Relaxed surfaces of CoNi3Ge4 (Pm)

Miller indices refer to the conventional cell with roughly a = 5.3 Å, b = 3.4 Å, c = 5.8 Å, beta = 90.0°. A slab's termination, or an adsorbate's site, needn't be the most stable one. Unless it was free, the lattice is the bulk crystal's, which may come from another functional.

A (011) slab (3 Co, 12 Ge and 9 Ni atoms), relaxed in r2SCAN with the first 12 atoms held:
24
Lattice="5.3034 0 0 0.009 6.7679 0 0 0 21.8505" pbc="T T F"
Ge 3.618 0.315 5.875
Ge 4.358 3.746 5.897
Ni 5.282 1.709 6.671
Ni 2.633 5.09 6.688
Ni 2.719 2.329 6.9
Co 5.211 5.712 6.892
Ge 1.604 0.33 7.627
Ge 1.003 3.736 7.666
Ge 4.313 2.14 8.714
Ge 3.706 5.485 8.692
Ni 0.023 0.133 9.51
Ni 2.627 3.518 9.51
Ni 2.68 0.69 9.758
Co 5.287 4.069 9.795
Ge 1.03 2.107 10.576
Ge 1.616 5.477 10.575
Ge 4.284 0.523 11.69
Ge 3.702 3.906 11.691
Ni 2.599 1.924 12.391
Ni 0.082 5.306 12.417
Co 0.045 2.536 12.584
Ni 2.628 5.916 12.613
Ge 0.946 0.57 13.409
Ge 1.683 3.898 13.436

A (011) slab with H added as an adsorbate (6 Co, 24 Ge, 1 H and 18 Ni atoms), relaxed in r2SCAN with the first 24 atoms held:
49
Lattice="-5.2944 6.7679 0 -5.3125 -6.7679 0 0 0 21.8505" pbc="T T F"
Ge -3.628 -2.876 5.867
Ge -9.666 0.559 5.893
Ge -4.362 0.559 5.893
Ge -3.619 3.892 5.867
Co -5.285 -4.237 6.686
Ni -7.981 -0.859 6.673
Ni -2.678 -0.859 6.673
Co -5.276 2.531 6.686
Ni -5.236 -1.47 6.885
Ni -8.011 1.918 6.906
Ni -2.707 1.918 6.906
Ni -5.227 5.298 6.885
Ge -6.916 -2.872 7.638
Ge -6.325 0.514 7.631
Ge -1.022 0.514 7.631
Ge -6.907 3.896 7.638
Ge -4.321 -4.646 8.692
Ge -8.979 -1.287 8.706
Ge -3.675 -1.287 8.706
Ge -4.312 2.122 8.692
Co -5.327 -2.675 9.508
Ni -7.935 0.707 9.509
Ni -2.631 0.707 9.509
Co -5.318 4.093 9.508
Ni -5.29 -6.626 9.795
Ni -7.996 -3.224 9.786
Ni -2.691 -3.23 9.766
Ni -5.27 0.144 9.794
Ge -6.346 -4.627 10.56
Ge -6.876 -1.275 10.61
Ge -1.61 -1.274 10.625
Ge -6.329 2.149 10.559
Ge -4.296 -3.057 11.621
Ge -9.001 0.298 11.703
Ge -3.702 0.381 11.661
Ge -4.304 3.762 11.671
Ni -7.889 2.301 12.411
Ni -2.589 2.345 12.42
Co -5.433 5.727 12.431
Co -5.296 -1.084 12.546
Ni -5.328 -5.052 12.612
Ni -7.927 -1.69 12.622
Ni -5.339 1.741 12.624
Ni -2.743 -1.609 12.721
Ge -6.25 -3.052 13.448
Ge -6.959 0.306 13.431
Ge -6.295 3.762 13.407
Ge -1.67 0.361 13.458
H -4.129 -1.338 13.612

A (011) slab with H added as an adsorbate (6 Co, 24 Ge, 1 H and 18 Ni atoms), relaxed in r2SCAN with the first 24 atoms held:
49
Lattice="-5.2944 6.7679 0 -5.3125 -6.7679 0 0 0 21.8505" pbc="T T F"
Ge -6.257 -3.022 5.897
Ge -6.989 0.315 5.875
Ge -1.685 0.315 5.875
Ge -6.248 3.746 5.897
Ni -5.334 -5.059 6.671
Ni -7.983 -1.678 6.688
Ni -2.679 -1.678 6.688
Ni -5.325 1.709 6.671
Co -5.404 -1.056 6.892
Ni -7.888 2.329 6.9
Ni -2.585 2.329 6.9
Co -5.395 5.712 6.892
Ge -9.002 0.33 7.627
Ge -3.699 0.33 7.627
Ge -4.309 -3.032 7.666
Ge -4.3 3.736 7.666
Ge -6.303 -4.628 8.714
Ge -6.91 -1.283 8.692
Ge -1.606 -1.283 8.692
Ge -6.294 2.14 8.714
Ni -5.289 -6.635 9.51
Ni -7.989 -3.25 9.51
Ni -2.686 -3.25 9.51
Ni -5.28 0.133 9.51
Co -5.327 -2.7 9.805
Ni -7.934 0.691 9.771
Ni -2.62 0.694 9.76
Co -5.321 4.061 9.81
Ge -4.302 -4.661 10.6
Ge -9.013 -1.289 10.579
Ge -3.693 -1.288 10.581
Ge -4.244 2.112 10.612
Ge -6.91 -2.836 11.646
Ge -1.045 0.473 11.644
Ge -6.32 0.541 11.692
Ge -6.91 3.864 11.702
Ni -5.233 -1.45 12.422
Ni -8.046 1.901 12.398
Ni -5.242 5.29 12.428
Ni -7.979 -0.861 12.615
Ni -2.686 -0.896 12.638
Ni -2.607 1.96 12.556
Co -5.219 2.538 12.62
Co -5.342 -4.278 12.682
Ge -9.671 0.529 13.405
Ge -4.337 0.561 13.411
Ge -3.674 -2.896 13.453
Ge -3.636 3.942 13.491
H -6.654 -4.533 13.583

A (011) slab with H added as an adsorbate (6 Co, 24 Ge, 1 H and 18 Ni atoms), relaxed in r2SCAN with the first 24 atoms held:
49
Lattice="-5.2944 6.7679 0 -5.3125 -6.7679 0 0 0 21.8505" pbc="T T F"
Ge -3.628 -2.876 5.867
Ge -9.666 0.559 5.893
Ge -4.362 0.559 5.893
Ge -3.619 3.892 5.867
Co -5.285 -4.237 6.686
Ni -7.981 -0.859 6.673
Ni -2.678 -0.859 6.673
Co -5.276 2.531 6.686
Ni -5.236 -1.47 6.885
Ni -8.011 1.918 6.906
Ni -2.707 1.918 6.906
Ni -5.227 5.298 6.885
Ge -6.916 -2.872 7.638
Ge -6.325 0.514 7.631
Ge -1.022 0.514 7.631
Ge -6.907 3.896 7.638
Ge -4.321 -4.646 8.692
Ge -8.979 -1.287 8.706
Ge -3.675 -1.287 8.706
Ge -4.312 2.122 8.692
Co -5.327 -2.675 9.508
Ni -7.935 0.707 9.509
Ni -2.631 0.707 9.509
Co -5.318 4.093 9.508
Ni -5.275 -6.617 9.789
Ni -7.998 -3.231 9.777
Ni -2.698 -3.225 9.778
Ni -5.267 0.15 9.774
Ge -6.325 2.148 10.541
Ge -6.338 -4.628 10.554
Ge -6.888 -1.271 10.566
Ge -1.591 -1.26 10.583
Ge -4.324 -3.044 11.662
Ge -8.991 0.324 11.725
Ge -3.721 0.319 11.705
Ge -4.321 3.706 11.655
Co -5.432 -1.074 12.416
Ni -7.891 2.328 12.373
Ni -2.591 2.314 12.396
Co -5.401 5.701 12.403
Ni -5.357 -5.066 12.611
Ni -7.986 -1.701 12.551
Ni -2.679 -1.681 12.592
Ni -5.361 1.705 12.614
Ge -6.283 -3.018 13.398
Ge -1.688 0.299 13.427
Ge -6.27 3.726 13.392
Ge -6.988 0.309 13.491
H -7.526 0.294 14.935

A (011) slab with S added as an adsorbate (6 Co, 24 Ge, 18 Ni and 1 S atoms), relaxed in r2SCAN with the first 24 atoms held:
49
Lattice="-5.2944 6.7679 0 -5.3125 -6.7679 0 0 0 21.8505" pbc="T T F"
Ge -3.628 -2.876 5.867
Ge -9.666 0.559 5.893
Ge -4.362 0.559 5.893
Ge -3.619 3.892 5.867
Co -5.285 -4.237 6.686
Ni -7.981 -0.859 6.673
Ni -2.678 -0.859 6.673
Co -5.276 2.531 6.686
Ni -5.236 -1.47 6.885
Ni -8.011 1.918 6.906
Ni -2.707 1.918 6.906
Ni -5.227 5.298 6.885
Ge -6.916 -2.872 7.638
Ge -6.325 0.514 7.631
Ge -1.022 0.514 7.631
Ge -6.907 3.896 7.638
Ge -4.321 -4.646 8.692
Ge -8.979 -1.287 8.706
Ge -3.675 -1.287 8.706
Ge -4.312 2.122 8.692
Co -5.327 -2.675 9.508
Ni -7.935 0.707 9.509
Ni -2.631 0.707 9.509
Co -5.318 4.093 9.508
Ni -7.983 -3.232 9.75
Ni -5.273 -6.619 9.813
Ni -2.689 -3.221 9.789
Ni -5.29 0.14 9.807
Ge -6.325 -4.611 10.563
Ge -1.602 -1.263 10.602
Ge -6.352 2.129 10.567
Ge -6.925 -1.284 10.663
Ge -4.267 3.708 11.566
Ge -4.281 -3.005 11.673
Ge -3.681 0.296 11.699
Ge -8.968 0.447 11.665
Co -5.427 -1.036 12.432
Ni -2.571 2.317 12.372
Co -5.278 5.761 12.363
Ni -7.849 2.36 12.508
Ni -5.357 -5.012 12.637
Ni -5.285 1.74 12.6
Ni -2.598 -1.683 12.653
Ni -8.072 -1.655 12.816
Ge -6.256 -2.999 13.43
Ge -6.936 0.366 13.444
Ge -1.675 0.316 13.464
Ge -6.141 3.785 13.485
S -4.403 5.123 14.322

A (011) slab with S added as an adsorbate (6 Co, 24 Ge, 18 Ni and 1 S atoms), relaxed in r2SCAN with the first 24 atoms held:
49
Lattice="-5.2944 6.7679 0 -5.3125 -6.7679 0 0 0 21.8505" pbc="T T F"
Ge -6.257 -3.022 5.897
Ge -6.989 0.315 5.875
Ge -1.685 0.315 5.875
Ge -6.248 3.746 5.897
Ni -5.334 -5.059 6.671
Ni -7.983 -1.678 6.688
Ni -2.679 -1.678 6.688
Ni -5.325 1.709 6.671
Co -5.404 -1.056 6.892
Ni -7.888 2.329 6.9
Ni -2.585 2.329 6.9
Co -5.395 5.712 6.892
Ge -9.002 0.33 7.627
Ge -3.699 0.33 7.627
Ge -4.309 -3.032 7.666
Ge -4.3 3.736 7.666
Ge -6.303 -4.628 8.714
Ge -6.91 -1.283 8.692
Ge -1.606 -1.283 8.692
Ge -6.294 2.14 8.714
Ni -5.289 -6.635 9.51
Ni -7.989 -3.25 9.51
Ni -2.686 -3.25 9.51
Ni -5.28 0.133 9.51
Co -5.318 -2.693 9.764
Ni -7.945 0.692 9.787
Ni -2.615 0.692 9.804
Co -5.323 4.062 9.809
Ge -9.026 -1.283 10.573
Ge -3.69 -1.301 10.581
Ge -4.283 2.105 10.606
Ge -4.318 -4.641 10.665
Ge -6.859 -2.886 11.576
Ge -0.991 0.378 11.666
Ge -6.308 0.52 11.692
Ge -6.879 3.866 11.707
Ni -5.224 -1.487 12.394
Ni -2.634 1.814 12.368
Ni -8.028 1.888 12.413
Ni -5.17 5.246 12.514
Ni -7.942 -0.919 12.59
Ni -2.705 -0.919 12.642
Co -5.233 2.504 12.643
Co -5.377 -4.262 12.864
Ge -9.606 0.494 13.404
Ge -3.618 -2.913 13.484
Ge -4.371 0.525 13.468
Ge -3.511 3.8 13.476
S -7.009 -4.259 14.312
